Relaxed surfaces of Ir3NiSi2 (P21/m)

Miller indices refer to the conventional cell with roughly a = 5.4 Å, b = 3.9 Å, c = 7.3 Å, beta = 90.5°. A slab's termination, or an adsorbate's site, needn't be the most stable one. Unless it was free, the lattice is the bulk crystal's, which may come from another functional.

A (001) slab (6 Ir, 2 Ni and 4 Si atoms), relaxed in RPBE:
12
Lattice="3.9426 0 0 0 5.4544 0 0 0 20.6721" pbc="T T F"
Ni 0.986 0.961 7.296
Si 0.986 3.94 7.446
Ir 2.957 2.64 7.999
Ir 2.957 5.322 8.656
Si 0.986 1.122 9.57
Ir 0.986 3.647 9.879
Ir 2.957 1.807 10.793
Si 2.957 4.332 11.102
Ir 0.986 0.133 12.016
Ir 0.986 2.814 12.673
Si 2.957 1.515 13.226
Ni 2.957 4.493 13.376

A (001) slab with CO added as an adsorbate (1 C, 12 Ir, 4 Ni, 1 O and 8 Si atoms), relaxed in RPBE with the first 12 atoms held:
26
Lattice="3.9426 5.4544 0 -3.9426 5.4544 0 0 0 20.6721" pbc="T T F"
Ni -2.957 6.415 6.046
Ni 0.986 6.415 6.046
Si 0.986 3.94 6.196
Si 0.986 9.394 6.196
Ir -0.986 2.64 6.749
Ir -0.986 8.095 6.749
Ir -0.986 5.322 7.406
Ir 2.957 5.322 7.406
Si -2.957 6.576 8.32
Si 0.986 6.576 8.32
Ir 0.986 3.647 8.629
Ir 0.986 9.102 8.629
Ir -0.979 1.816 9.554
Ir -0.993 7.273 9.555
Si -0.994 4.34 9.818
Si 2.965 4.345 9.813
Ir 0.985 5.582 10.736
Ir -2.956 5.598 10.8
Ir 0.991 8.278 11.432
Ir 0.981 2.797 11.711
Si -0.902 6.865 11.937
Si 2.877 6.857 11.938
Ni -1.023 4.497 12.105
Ni 2.994 4.487 12.101
C 1.004 3.413 13.462
O 1.014 3.662 14.606
